Relaxed point defects in Bi4ZnO9 (P2/c)

Each is one defect in a periodic cell, named by the atoms that it adds and removes. Nearby atoms may have rearranged, and its site needn't be the most stable one. Unless it was free, the lattice is the bulk crystal's, which may come from another functional.

One Bi vacancy (Bi15O36Zn4, charge -1), loosely relaxed in r2SCAN:
55
Lattice="8.0831 -5.6894 0.1033 -8.0831 -5.6894 -0.1033 -1.1333 -5.6894 -8.7783" pbc="T T T"
O -3.62 -8.32 -8.736
Bi -7.961 -10.261 -8.322
Bi 0.149 -10.384 -8.219
O -3.606 -11.387 -8.059
O 4.241 -11.399 -7.95
O -0.98 -12.153 -7.755
Bi -5.25 -12.791 -7.693
O -1.079 -6.396 -7.729
O 1.189 -14.039 -7.626
Bi 3.042 -13.144 -7.325
O -1.262 -14.89 -7.045
O -1.118 -9.246 -6.986
O -6.947 -11.116 -6.657
O 1.324 -11.258 -6.633
Zn -2.794 -10.263 -6.609
Zn 5.177 -10.192 -6.468
O -4.491 -9.231 -6.264
O 3.516 -9.205 -6.155
Bi -0.454 -13.099 -5.792
Bi -0.577 -7.287 -5.717
O -4.757 -12.094 -5.575
O -4.805 -6.622 -5.487
O -2.079 -5.657 -5.169
O -1.985 -11.323 -5.091
Bi -5.852 -10.334 -5.015
Bi 2.29 -10.316 -4.907
O 0.858 -8.853 -4.494
O -7.136 -8.79 -4.501
O -2.131 -8.271 -4.436
O 6.018 -8.305 -4.383
Bi 4.691 -6.779 -3.848
Bi -3.379 -6.704 -3.814
O 0.849 -5.705 -3.665
O 0.926 -11.408 -3.636
O -4.399 -10.508 -3.508
O 3.654 -10.621 -3.363
Bi -0.618 -9.851 -3.15
Bi -0.67 -4.09 -3.049
O 3.302 -7.829 -2.833
O -4.665 -7.811 -2.576
O -2.053 -6.002 -2.352
Zn 1.735 -6.865 -2.276
Zn -6.324 -6.767 -2.204
O 5.741 -5.983 -2.114
O 0.065 -2.132 -1.781
O 0.177 -7.937 -1.691
Bi 4.059 -4.088 -1.298
O -0.197 -10.559 -1.015
O -0.138 -4.868 -1.006
O 2.576 -5.745 -0.776
Bi -1.173 -6.755 -0.6
O -5.547 -5.761 -0.635
Bi 6.846 -6.735 -0.481
O -2.581 -8.235 -0.173
O 2.524 -3.119 0.014

One Bi vacancy (Bi15O36Zn4, charge -3), loosely relaxed in r2SCAN:
55
Lattice="8.0831 -5.6894 0.1033 -8.0831 -5.6894 -0.1033 -1.1333 -5.6894 -8.7783" pbc="T T T"
O 1.437 -8.836 -8.727
O -3.455 -8.325 -8.705
Bi -7.968 -10.299 -8.303
Bi 0.137 -10.36 -8.175
O -3.619 -11.373 -8.055
O 4.345 -11.253 -8.14
O 1.133 -14.243 -7.999
O -0.969 -12.181 -7.81
Bi -5.309 -12.761 -7.725
O -1.046 -6.436 -7.72
Bi 2.96 -13.156 -7.463
O -1.357 -14.916 -7.062
O -1.139 -9.221 -6.96
O -6.992 -11.135 -6.58
Zn -2.835 -10.2 -6.63
O 1.17 -11.161 -6.52
Zn 5.124 -10.256 -6.542
O -4.531 -9.256 -6.251
O 3.503 -9.231 -6.141
Bi -0.532 -13.157 -5.846
Bi -0.587 -7.274 -5.683
O -4.771 -6.556 -5.482
O 3.269 -6.458 -5.421
O -2.028 -11.394 -5.196
O -2.075 -5.652 -5.179
Bi -5.836 -10.332 -4.995
Bi 2.308 -10.341 -4.874
O -7.139 -8.789 -4.524
O 0.921 -8.821 -4.421
O -2.135 -8.252 -4.396
O 6.02 -8.311 -4.323
Bi 4.688 -6.774 -3.847
Bi -3.413 -6.673 -3.828
O 0.939 -11.397 -3.588
O 0.882 -5.672 -3.592
O -4.373 -10.515 -3.489
O 3.653 -10.577 -3.288
Bi -0.571 -9.807 -3.112
Bi -0.641 -4.041 -3.023
O 3.362 -7.784 -2.714
O -4.649 -7.831 -2.6
O -2.061 -5.955 -2.364
Zn 1.746 -6.875 -2.224
Zn -6.277 -6.772 -2.184
O 5.81 -5.988 -2.177
O 0.122 -2.144 -1.776
O 0.123 -7.907 -1.743
Bi 4.115 -4.161 -1.235
O -0.112 -10.589 -1.049
O -0.142 -4.837 -0.977
O 2.553 -5.732 -0.739
Bi -1.206 -6.72 -0.62
O -5.529 -5.877 -0.561
Bi 6.877 -6.733 -0.49
O -2.63 -8.183 -0.231

One Bi vacancy (Bi15O36Zn4, charge -5), loosely relaxed in r2SCAN:
55
Lattice="8.0831 -5.6894 0.1033 -8.0831 -5.6894 -0.1033 -1.1333 -5.6894 -8.7783" pbc="T T T"
O 1.673 -14.373 -8.723
O -3.504 -8.218 -8.725
Bi 0.099 -10.274 -8.207
O 4.401 -11.198 -8.122
O -3.619 -11.373 -8.006
O -0.697 -12.194 -7.858
Bi -5.49 -12.676 -7.769
O -1.038 -6.59 -7.682
Bi 2.897 -13.059 -7.485
O -2.001 -14.196 -7.21
O -1.136 -9.291 -6.866
O -6.986 -11.212 -6.577
O 1.263 -11.069 -6.63
Zn -2.866 -10.16 -6.559
Zn 5.175 -10.141 -6.588
O -4.595 -9.273 -6.289
O 3.518 -9.237 -6.013
Bi -0.717 -13.18 -5.849
Bi -0.582 -7.139 -5.718
O -4.729 -6.522 -5.404
O 3.251 -6.577 -5.328
O -2.061 -11.472 -5.241
O -2.049 -5.545 -5.158
Bi -5.882 -10.415 -5.037
Bi 2.265 -10.364 -4.903
O -7.213 -8.896 -4.572
O -2.179 -8.249 -4.444
O 1.013 -8.825 -4.235
O 6.009 -8.326 -4.123
Bi 4.67 -6.775 -3.798
Bi -3.391 -6.718 -3.794
O 0.911 -11.485 -3.712
O -4.35 -10.514 -3.562
O 0.955 -5.705 -3.454
O 3.594 -10.592 -3.221
Bi -0.51 -9.867 -3.023
Bi -0.572 -4.099 -2.946
O -4.792 -7.888 -2.73
O 3.429 -7.836 -2.526
O -2.112 -6.069 -2.239
Zn 1.736 -6.971 -2.085
Zn -6.364 -6.674 -2.073
O 5.78 -5.985 -2.146
O 0.086 -7.961 -1.703
O 0.119 -2.239 -1.733
Bi 4.021 -4.028 -1.359
O 0.202 -10.849 -1.225
Bi -3.942 -4.084 -1.241
O -0.285 -4.9 -0.876
O 2.519 -5.632 -0.784
O -5.045 -5.901 -0.742
O -2.829 -8.146 -0.388
Bi -1.169 -6.939 -0.377
Bi 6.973 -6.646 -0.434
O 2.473 -3.032 -0.022

One Bi vacancy (Bi15O36Zn4, charge -2, atomic moments summing to 0.9 μB), loosely relaxed in r2SCAN:
55
Lattice="8.0831 -5.6894 0.1033 -8.0831 -5.6894 -0.1033 -1.1333 -5.6894 -8.7783" pbc="T T T"
O -3.505 -8.332 -8.722
Bi -7.958 -10.286 -8.3
Bi 0.138 -10.37 -8.198
O -3.62 -11.38 -8.058
O 4.307 -11.325 -8.048
O -0.99 -12.164 -7.786
O 1.101 -14.133 -7.744
Bi -5.275 -12.782 -7.697
O -1.044 -6.431 -7.732
Bi 3.011 -13.154 -7.406
O -1.317 -14.919 -7.049
O -1.133 -9.239 -6.969
O 1.234 -11.209 -6.576
O -6.969 -11.138 -6.613
Zn -2.818 -10.24 -6.613
Zn 5.142 -10.229 -6.519
O -4.515 -9.25 -6.261
O 3.501 -9.221 -6.157
Bi -0.491 -13.137 -5.832
Bi -0.582 -7.287 -5.702
O -4.794 -6.591 -5.498
O 3.303 -6.432 -5.445
O -2.087 -5.664 -5.189
O -2.006 -11.358 -5.142
Bi -5.843 -10.333 -5.005
Bi 2.292 -10.331 -4.896
O -7.134 -8.785 -4.518
O 0.894 -8.832 -4.455
O -2.134 -8.265 -4.412
O 6.021 -8.311 -4.345
Bi 4.698 -6.774 -3.844
Bi -3.399 -6.691 -3.831
O 0.937 -11.394 -3.6
O 0.866 -5.685 -3.63
O -4.389 -10.512 -3.495
O 3.653 -10.601 -3.337
Bi -0.586 -9.815 -3.12
Bi -0.649 -4.052 -3.038
O 3.335 -7.803 -2.771
O -4.649 -7.818 -2.584
O -2.06 -5.973 -2.369
Zn 1.741 -6.865 -2.254
Zn -6.288 -6.761 -2.191
O 5.779 -5.98 -2.14
O 0.103 -2.132 -1.786
O 0.148 -7.917 -1.724
Bi 4.079 -4.123 -1.269
O -0.148 -10.564 -1.022
O -0.14 -4.85 -0.996
O 2.564 -5.748 -0.746
Bi -1.198 -6.73 -0.619
O -5.526 -5.795 -0.6
Bi 6.873 -6.734 -0.487
O -2.601 -8.212 -0.203
O 2.536 -3.131 0.021

One Bi vacancy (Bi15O36Zn4, charge -4, atomic moments summing to 0.9 μB), loosely relaxed in r2SCAN:
55
Lattice="8.0831 -5.6894 0.1033 -8.0831 -5.6894 -0.1033 -1.1333 -5.6894 -8.7783" pbc="T T T"
O -3.493 -8.259 -8.74
O 1.717 -14.339 -8.517
Bi 0.121 -10.306 -8.222
O -3.629 -11.342 -8.02
O 4.357 -11.292 -8.044
Bi -5.481 -12.657 -7.776
O -0.729 -12.199 -7.849
O -1.097 -6.582 -7.662
Bi 3.02 -13.038 -7.394
O -2.01 -14.233 -7.2
O -1.07 -9.328 -6.838
O 1.361 -11.176 -6.704
O -6.969 -11.205 -6.608
Zn -2.824 -10.18 -6.558
Zn 5.182 -10.162 -6.556
O -4.53 -9.239 -6.257
O 3.514 -9.248 -6.017
Bi -0.744 -13.205 -5.848
Bi -0.559 -7.139 -5.716
O -4.728 -6.549 -5.435
O 3.247 -6.579 -5.336
O -2.071 -11.48 -5.215
Bi -5.875 -10.404 -5.062
O -2.052 -5.556 -5.136
Bi 2.244 -10.362 -4.926
O -7.195 -8.881 -4.594
O -2.144 -8.24 -4.407
O 0.98 -8.826 -4.279
O 5.986 -8.337 -4.092
Bi 4.649 -6.786 -3.784
Bi -3.37 -6.715 -3.788
O 0.912 -11.476 -3.729
O -4.367 -10.518 -3.564
O 0.927 -5.712 -3.52
O 3.594 -10.612 -3.257
Bi -0.534 -9.859 -3.042
Bi -0.554 -4.083 -2.961
O -4.789 -7.858 -2.727
O 3.383 -7.86 -2.516
O -2.168 -5.987 -2.204
Zn 1.701 -6.94 -2.146
Zn -6.363 -6.644 -2.086
O 5.744 -5.993 -2.112
O 0.066 -7.945 -1.732
O 0.14 -2.233 -1.75
Bi 3.998 -4.002 -1.38
O 0.174 -10.844 -1.23
Bi -3.942 -4.068 -1.246
O -0.275 -4.895 -0.888
O 2.501 -5.622 -0.843
O -5.084 -5.832 -0.732
Bi 6.983 -6.673 -0.455
O -2.821 -8.138 -0.404
Bi -1.18 -6.91 -0.398
O 2.472 -3.032 -0.013

One Zn vacancy (Bi16O36Zn3, charge -2), loosely relaxed in r2SCAN:
55
Lattice="8.0831 -5.6894 0.1033 -8.0831 -5.6894 -0.1033 -1.1333 -5.6894 -8.7783" pbc="T T T"
O -3.65 -8.307 -8.74
O 4.085 -11.354 -8.315
Bi -8.05 -10.279 -8.277
Bi 0.076 -10.328 -8.232
O -3.668 -11.357 -8.03
O -0.911 -12.202 -7.78
O -1.065 -6.433 -7.702
Bi -5.24 -13.003 -7.542
Bi 2.829 -12.953 -7.463
O -1.173 -9.211 -7.006
O -0.991 -14.782 -6.89
O -6.909 -11.101 -6.663
O 1.175 -11.099 -6.563
Zn -2.868 -10.151 -6.613
O -4.562 -9.21 -6.221
O 3.338 -9.092 -6.233
Bi -0.496 -13.005 -5.684
Bi -0.481 -7.264 -5.66
O -4.67 -6.432 -5.524
O 3.26 -6.512 -5.342
O -2.068 -11.358 -5.197
Bi -5.812 -10.327 -4.995
Bi 2.315 -10.278 -4.947
O -1.735 -5.666 -4.807
O -2.085 -8.307 -4.487
O -7.15 -8.832 -4.447
O 0.988 -8.768 -4.289
O 6.05 -8.268 -4.26
Bi -3.343 -6.728 -3.894
Bi 4.709 -6.752 -3.813
O 0.987 -11.376 -3.629
O 0.942 -5.776 -3.643
O -4.406 -10.583 -3.43
O 3.736 -10.503 -3.38
Bi -0.677 -4.25 -3.194
Bi -0.559 -9.796 -3.094
O -4.659 -7.815 -2.724
O 3.464 -7.847 -2.528
Zn -6.344 -6.909 -2.274
Zn 1.741 -6.935 -2.172
O 5.841 -5.971 -2.201
O -2.359 -5.971 -2.143
O 0.018 -7.847 -1.816
O 0.056 -2.127 -1.723
Bi -4.043 -4.108 -1.353
Bi 4.16 -4.249 -1.152
O -0.255 -10.504 -0.964
O -0.195 -4.893 -1.019
O -5.589 -5.688 -0.817
O 2.543 -5.777 -0.7
Bi -1.226 -6.751 -0.531
Bi 6.824 -6.729 -0.45
O 2.494 -8.77 -0.055
O -2.568 -8.267 -0.084
O 2.548 -3.144 -0.002

One Zn vacancy (Bi16O36Zn3, charge +1, atomic moments summing to 0.9 μB), loosely relaxed in r2SCAN:
55
Lattice="8.0831 -5.6894 0.1033 -8.0831 -5.6894 -0.1033 -1.1333 -5.6894 -8.7783" pbc="T T T"
O -3.636 -8.304 -8.697
O 1.534 -8.724 -8.564
O 4.065 -11.338 -8.364
Bi -7.958 -10.372 -8.31
Bi 0.029 -10.266 -8.218
O -3.803 -11.353 -8.026
O -0.997 -12.175 -7.748
O -1.077 -6.409 -7.659
Bi 2.833 -12.966 -7.478
Bi -5.263 -12.921 -7.532
O -1.211 -9.184 -6.988
O -0.734 -14.847 -6.794
O -6.738 -11.347 -6.75
Zn -2.89 -10.135 -6.576
O 1.08 -11.168 -6.547
O 3.181 -9.017 -6.306
O -4.599 -9.203 -6.242
Bi -0.462 -12.962 -5.698
Bi -0.524 -7.303 -5.633
O 3.415 -12.059 -5.489
O 3.349 -6.501 -5.395
O -1.996 -11.352 -5.188
Bi -5.784 -10.327 -4.986
Bi 2.254 -10.296 -4.949
O -1.748 -5.654 -4.771
O -7.211 -8.826 -4.548
O -2.145 -8.311 -4.523
O 0.986 -8.788 -4.253
O 6.143 -8.243 -4.254
Bi -3.389 -6.729 -3.907
Bi 4.749 -6.743 -3.794
O 0.905 -11.462 -3.703
O 0.973 -5.739 -3.645
O -4.351 -10.578 -3.46
O 3.66 -10.507 -3.378
Bi -0.698 -4.262 -3.225
Bi -0.587 -9.815 -3.087
O -4.695 -7.853 -2.784
O 3.498 -7.794 -2.5
Zn -6.345 -6.938 -2.281
Zn 1.737 -6.95 -2.172
O -2.387 -5.954 -2.153
O 5.861 -5.931 -2.182
O -0.013 -7.813 -1.818
O 0.085 -2.165 -1.668
Bi -3.975 -4.096 -1.375
Bi 4.178 -4.243 -1.139
O -0.134 -10.558 -1.001
O -0.288 -4.846 -0.974
O -5.404 -5.863 -0.693
O 2.462 -5.627 -0.742
Bi -1.254 -6.728 -0.551
Bi 6.847 -6.738 -0.443
O 2.494 -8.839 -0.135
O -2.701 -8.198 -0.077

One O vacancy (Bi16O35Zn4, charge +2), loosely relaxed in r2SCAN:
55
Lattice="8.0831 -5.6894 0.1033 -8.0831 -5.6894 -0.1033 -1.1333 -5.6894 -8.7783" pbc="T T T"
O 1.473 -14.537 -8.617
O -3.85 -11.164 -8.264
Bi -8.003 -10.362 -8.293
Bi 0.049 -10.348 -8.228
O 4.39 -11.426 -7.912
O -0.911 -6.585 -7.86
O -1.059 -12.191 -7.827
Bi -5.308 -12.823 -7.66
Bi 2.875 -12.992 -7.313
O -1.248 -9.219 -7.05
O -1.225 -14.955 -6.977
O -6.924 -11.104 -6.639
Zn -2.903 -10.215 -6.602
O 1.115 -11.084 -6.495
Zn 5.21 -10.258 -6.475
O 3.626 -9.168 -6.078
O -4.468 -9.087 -6.087
Bi -0.627 -13.081 -5.802
Bi -0.543 -7.362 -5.78
O -4.747 -12.088 -5.553
O -2.06 -11.434 -5.219
O -4.822 -6.348 -5.232
O -2.108 -5.808 -5.177
Bi -5.81 -10.304 -4.985
Bi 2.231 -10.161 -4.982
O -7.105 -8.739 -4.515
O 0.904 -8.673 -4.502
O -1.997 -8.461 -4.398
O 5.97 -8.347 -4.341
Bi -3.329 -7.016 -3.918
Bi 4.679 -6.78 -3.831
O 0.922 -5.677 -3.629
O -4.438 -10.625 -3.393
O 1.555 -10.92 -3.15
Bi -0.561 -4.035 -3.139
Bi -0.431 -9.711 -2.998
O 3.354 -7.989 -2.744
O -4.646 -7.959 -2.636
O -2.438 -5.922 -2.345
Zn 1.772 -6.881 -2.237
Zn -6.255 -6.946 -2.127
O 5.725 -6 -2.109
O 0.039 -7.822 -1.851
O 0.055 -2.091 -1.895
Bi 4.081 -4.209 -1.209
Bi -3.966 -4.095 -1.208
O -0.245 -4.831 -1.04
O -0.24 -10.524 -0.921
Bi -1.284 -6.674 -0.659
O -5.427 -5.816 -0.658
O 2.537 -5.796 -0.669
Bi 6.834 -6.77 -0.49
O -2.588 -8.174 -0.121
O -2.649 -2.605 -0.081
O 2.488 -3.133 -0.011

One O vacancy (Bi16O35Zn4, charge +4), loosely relaxed in r2SCAN:
55
Lattice="8.0831 -5.6894 0.1033 -8.0831 -5.6894 -0.1033 -1.1333 -5.6894 -8.7783" pbc="T T T"
O -3.579 -14.022 -8.777
O -3.669 -8.303 -8.796
O 1.46 -8.866 -8.644
Bi -7.831 -10.569 -8.441
Bi 0.093 -10.352 -8.205
O 4.256 -11.332 -8.147
O -3.654 -11.355 -8.048
O -1.131 -6.402 -7.679
O -0.878 -12.349 -7.572
Bi -5.128 -13.052 -7.495
Bi 2.811 -13.02 -7.501
O -1.147 -9.194 -7
Zn -2.872 -10.096 -6.678
O -6.998 -11.104 -6.599
O 1.085 -11.186 -6.432
Zn 4.9 -10.651 -6.421
O -4.547 -9.128 -6.256
O 3.552 -9.21 -6.077
Bi -0.521 -7.293 -5.696
O 3.481 -12.012 -5.49
Bi -0.408 -12.519 -5.402
O 3.307 -6.41 -5.366
O -1.977 -11.132 -5.071
O -1.98 -5.593 -5.085
Bi -5.797 -10.21 -5.025
Bi 2.258 -10.281 -4.85
O -7.43 -8.682 -4.898
O -2.045 -8.258 -4.398
O 6.159 -8.097 -4.436
O 0.949 -8.783 -4.288
Bi -3.392 -6.763 -3.861
O 0.767 -11.544 -3.779
Bi 4.674 -6.692 -3.792
O 0.968 -5.488 -3.578
O -4.403 -10.534 -3.438
O 3.54 -10.65 -3.257
Bi -0.673 -4.094 -3.135
Bi -0.664 -9.628 -3.018
O -4.754 -7.959 -2.865
O 3.467 -7.864 -2.566
Zn -6.341 -6.974 -2.312
Zn 1.777 -6.858 -2.179
O -2.31 -5.942 -2.209
O 5.817 -5.936 -2.162
O 0.066 -7.782 -1.822
O 0.067 -2.219 -1.784
Bi -3.92 -4.134 -1.377
Bi 4.108 -4.178 -1.192
O -0.115 -10.581 -1.009
O -0.189 -4.929 -0.951
O -5.387 -5.909 -0.849
O 2.583 -5.794 -0.642
Bi -1.205 -6.753 -0.518
Bi 6.833 -6.774 -0.512
O 2.518 -8.899 0.025

One O vacancy (Bi16O35Zn4, charge -2), loosely relaxed in r2SCAN:
55
Lattice="8.0831 -5.6894 0.1033 -8.0831 -5.6894 -0.1033 -1.1333 -5.6894 -8.7783" pbc="T T T"
O -3.506 -14.018 -8.737
O 1.695 -8.749 -8.711
O 4.124 -11.179 -8.297
Bi -0.022 -10.064 -8.28
Bi 0.114 -15.763 -8.156
O -3.594 -11.257 -8.141
Bi 2.557 -12.742 -7.779
O -0.856 -12.481 -7.727
Bi -5.175 -12.854 -7.642
O -1.553 -6.075 -7.445
O -1.478 -8.845 -7.014
O -6.898 -11.271 -6.688
Zn -2.945 -10.049 -6.58
O 1.14 -10.955 -6.474
Zn 4.946 -10.707 -6.468
O -4.674 -9.233 -6.206
O 3.679 -9.24 -6.044
Bi -0.646 -7.3 -5.713
O -4.537 -6.345 -5.619
Bi -0.353 -12.633 -5.5
O 3.374 -6.536 -5.4
O -2 -11.195 -5.136
Bi -5.857 -10.423 -5.04
Bi 2.305 -10.257 -4.895
O -1.986 -5.571 -4.89
O -7.354 -9.001 -4.697
O 0.945 -8.798 -4.344
O -2.111 -8.276 -4.301
O 6.148 -8.167 -4.341
Bi -3.504 -6.832 -3.818
Bi 4.737 -6.747 -3.823
O 0.87 -11.485 -3.718
O 0.905 -5.848 -3.665
O -4.452 -10.632 -3.443
Bi -0.737 -4.355 -3.271
O 3.524 -10.673 -3.218
Bi -0.567 -9.758 -3.014
O -4.895 -7.876 -2.734
O 3.491 -7.928 -2.675
O -2.369 -6.176 -2.17
O 5.909 -6.023 -2.185
Zn 1.824 -6.929 -2.142
Zn -6.394 -6.73 -2.078
O 0.175 -8.008 -1.725
O 0.203 -2.267 -1.395
Bi -3.852 -4.126 -1.33
O -0.112 -5.143 -1.232
Bi 4.194 -4.14 -1.226
O 0.093 -10.827 -1.126
O 2.769 -5.806 -0.703
O -5.4 -5.661 -0.603
Bi -1.104 -6.818 -0.52
Bi 6.862 -6.746 -0.415
O 2.712 -8.681 -0.222
O -2.684 -2.448 -0.055

One O vacancy (Bi16O35Zn4, charge -4), loosely relaxed in r2SCAN:
55
Lattice="8.0831 -5.6894 0.1033 -8.0831 -5.6894 -0.1033 -1.1333 -5.6894 -8.7783" pbc="T T T"
O -3.604 -8.236 -8.72
O 1.408 -8.785 -8.575
Bi -0.038 -15.592 -8.368
Bi -0.004 -10.248 -8.258
O -3.72 -11.19 -8.127
O 4.33 -11.319 -7.954
Bi -5.367 -12.642 -7.663
O -1.021 -12.086 -7.714
O -0.967 -6.155 -7.738
Bi 2.917 -12.925 -7.481
O -1.256 -9.101 -7.069
O -1.467 -14.671 -6.988
O -6.805 -10.786 -6.762
O 1.153 -11.019 -6.638
Zn -2.832 -10.216 -6.518
Zn 5.209 -10.226 -6.382
O -4.397 -9.023 -6.078
O 3.608 -9.11 -5.958
Bi -0.347 -7.227 -5.751
Bi -0.519 -13.049 -5.689
O -4.647 -11.971 -5.685
O 3.328 -12.053 -5.576
O -1.91 -11.387 -5.081
O -1.774 -5.624 -5.094
Bi -5.735 -10.296 -5.026
Bi 2.273 -10.315 -4.957
O -7.169 -8.932 -4.459
O -1.69 -8.345 -4.505
O 0.925 -8.9 -4.327
O 6.287 -8.361 -4.152
Bi -3.45 -7.083 -3.957
O 0.969 -5.947 -3.789
O 0.965 -11.565 -3.739
Bi 4.539 -7.055 -3.691
O -4.401 -10.6 -3.445
O 3.713 -10.628 -3.418
Bi -0.767 -10.125 -3.368
Bi -0.702 -4.406 -3.341
O -4.9 -8.093 -2.525
Zn -6.36 -6.856 -2.177
Zn 1.644 -6.943 -2.162
O -2.33 -6.108 -2.22
O 5.752 -6.11 -2.089
O 3.161 -8.151 -2
O 0.157 -2.192 -1.558
O 0.093 -7.923 -1.514
Bi -3.848 -4.293 -1.532
Bi 3.978 -4.052 -1.253
O -0.195 -10.616 -1.175
O -0.257 -4.882 -1.049
O -5.352 -5.67 -0.832
O 2.442 -5.655 -0.778
Bi -1.249 -6.737 -0.522
Bi 6.911 -6.71 -0.435
O -2.69 -8.137 -0.05

One O vacancy (Bi16O35Zn4, charge +1, atomic moments summing to 0.9 μB), loosely relaxed in r2SCAN:
55
Lattice="8.0831 -5.6894 0.1033 -8.0831 -5.6894 -0.1033 -1.1333 -5.6894 -8.7783" pbc="T T T"
O 1.379 -8.832 -8.675
O 1.458 -14.548 -8.636
Bi -8.008 -10.372 -8.288
O -3.846 -11.167 -8.242
Bi 0.033 -10.34 -8.21
O 4.396 -11.434 -7.923
O -0.911 -6.597 -7.872
O -1.056 -12.203 -7.836
Bi -5.293 -12.848 -7.624
Bi 2.856 -12.973 -7.347
O -1.289 -9.212 -7.052
O -1.237 -14.943 -6.996
O -6.929 -11.101 -6.628
Zn -2.928 -10.224 -6.618
O 1.068 -11.089 -6.495
Zn 5.211 -10.282 -6.476
O 3.634 -9.152 -6.112
O -4.489 -9.092 -6.116
Bi -0.636 -13.098 -5.808
Bi -0.564 -7.364 -5.778
O 3.314 -6.418 -5.424
O 3.23 -12.026 -5.244
O -2.08 -11.452 -5.249
O -2.061 -5.792 -5.21
Bi -5.808 -10.298 -4.984
Bi 2.244 -10.177 -5.013
O -7.13 -8.749 -4.552
O 0.935 -8.678 -4.524
O -1.943 -8.454 -4.359
O 5.968 -8.345 -4.318
Bi -3.359 -7.016 -3.895
Bi 4.683 -6.771 -3.821
O 0.945 -5.661 -3.599
O -4.408 -10.608 -3.414
O 1.609 -10.907 -3.139
Bi -0.569 -4.052 -3.132
Bi -0.409 -9.698 -3.013
O 3.367 -7.972 -2.716
O -4.72 -8.053 -2.545
O -2.373 -5.898 -2.308
Zn 1.777 -6.872 -2.216
Zn -6.255 -6.936 -2.113
O 5.755 -5.985 -2.134
O 0.059 -2.094 -1.903
O 0.059 -7.828 -1.845
Bi 4.06 -4.156 -1.211
Bi -3.97 -4.111 -1.225
O -0.238 -4.808 -1.02
O -0.235 -10.524 -0.927
Bi -1.281 -6.669 -0.661
O 2.516 -5.772 -0.68
O -5.428 -5.82 -0.645
Bi 6.833 -6.77 -0.504
O -2.58 -8.175 -0.11
O -2.66 -2.603 -0.119

One O vacancy (Bi16O35Zn4, charge +3, atomic moments summing to 0.9 μB), loosely relaxed in r2SCAN:
55
Lattice="8.0831 -5.6894 0.1033 -8.0831 -5.6894 -0.1033 -1.1333 -5.6894 -8.7783" pbc="T T T"
O -3.563 -14.01 -8.765
O -3.683 -8.294 -8.79
O 1.435 -8.833 -8.687
Bi -7.835 -10.568 -8.454
Bi 0.086 -10.33 -8.219
O -3.678 -11.34 -8.062
O 4.245 -11.335 -8.134
O -0.892 -12.272 -7.674
O -1.136 -6.391 -7.682
Bi -5.123 -13.049 -7.507
Bi 2.801 -13.018 -7.481
O -1.168 -9.184 -7.006
Zn -2.879 -10.117 -6.652
O -6.992 -11.105 -6.623
O 1.134 -11.097 -6.484
Zn 4.9 -10.652 -6.416
O -4.567 -9.152 -6.24
O 3.578 -9.198 -6.072
Bi -0.51 -7.298 -5.694
O 3.483 -12.015 -5.491
Bi -0.397 -12.553 -5.423
O 3.301 -6.447 -5.361
O -2.023 -11.172 -5.071
O -1.976 -5.6 -5.094
Bi -5.803 -10.261 -5.003
Bi 2.254 -10.26 -4.863
O -7.32 -8.77 -4.71
O -2.038 -8.252 -4.396
O 0.953 -8.755 -4.292
O 6.145 -8.141 -4.336
Bi -3.388 -6.761 -3.865
Bi 4.681 -6.714 -3.785
O 0.819 -11.484 -3.748
O 0.944 -5.613 -3.607
O -4.42 -10.561 -3.42
O 3.58 -10.623 -3.288
Bi -0.646 -4.12 -3.133
Bi -0.649 -9.647 -3.033
O -4.739 -7.945 -2.848
O 3.457 -7.872 -2.554
Zn -6.347 -6.963 -2.34
Zn 1.766 -6.875 -2.18
O -2.328 -5.947 -2.204
O 5.796 -5.929 -2.141
O 0.054 -7.799 -1.817
O 0.057 -2.193 -1.785
Bi -3.913 -4.124 -1.39
Bi 4.1 -4.173 -1.199
O -0.131 -10.57 -1.007
O -0.197 -4.89 -0.98
O -5.392 -5.893 -0.875
O 2.581 -5.775 -0.662
Bi 6.823 -6.769 -0.506
Bi -1.2 -6.734 -0.526
O 2.507 -8.891 0.018

One interstitial Bi atom (Bi17O36Zn4, charge +1), loosely relaxed in r2SCAN:
57
Lattice="8.0831 -5.6894 0.1033 -8.0831 -5.6894 -0.1033 -1.1333 -5.6894 -8.7783" pbc="T T T"
O 1.433 -8.778 -8.701
O -3.579 -8.425 -8.72
O 3.875 -11.554 -8.571
Bi 0.176 -15.815 -8.317
O -3.665 -11.35 -8.188
Bi 0.134 -10.334 -8.247
O -0.764 -12.283 -7.833
Bi -5.347 -12.714 -7.7
O -1.383 -6.472 -7.735
Bi 2.785 -13.155 -7.478
Bi 5.154 -10.044 -7.48
O -1.14 -9.28 -7.014
O -6.884 -11.226 -6.748
O 1.308 -11.111 -6.653
Zn -2.874 -10.141 -6.725
O -1.41 -14.581 -6.439
O -4.614 -9.341 -6.374
O 3.708 -9.247 -5.96
Bi -0.6 -7.359 -5.852
Bi -0.47 -12.878 -5.61
O -4.75 -6.541 -5.485
O 3.248 -6.572 -5.416
O -2.113 -11.416 -5.33
Bi -5.849 -10.409 -5.086
O -1.973 -5.681 -5.009
Bi 2.263 -10.388 -4.915
Zn 5.312 -9.585 -4.767
O -2.141 -8.382 -4.599
O -7.054 -8.84 -4.51
O 0.964 -8.838 -4.506
Bi -3.365 -6.871 -3.911
O 6.148 -8.155 -3.822
Bi 4.677 -6.647 -3.847
O -4.363 -10.465 -3.594
O 0.994 -5.806 -3.626
O 1.011 -11.349 -3.482
O 3.868 -10.515 -3.476
Bi -0.57 -9.775 -3.078
Bi -0.398 -4.179 -3.029
O 3.51 -7.865 -2.657
O -4.672 -7.845 -2.638
O -2.202 -11.587 -2.409
O -2.216 -6.153 -2.26
Zn 1.802 -7.037 -2.227
Zn -6.284 -6.852 -2.172
O 0.207 -2.273 -1.759
O 0.153 -7.984 -1.721
Bi -3.782 -4.101 -1.437
Bi 3.985 -4.118 -1.377
O -0.372 -10.638 -1.008
O 2.407 -5.595 -0.972
O -0.284 -4.835 -0.912
O -5.352 -5.712 -0.764
Bi 6.813 -6.904 -0.643
Bi -1.127 -6.772 -0.573
O 2.794 -8.682 -0.259
O -2.449 -8.332 -0.072
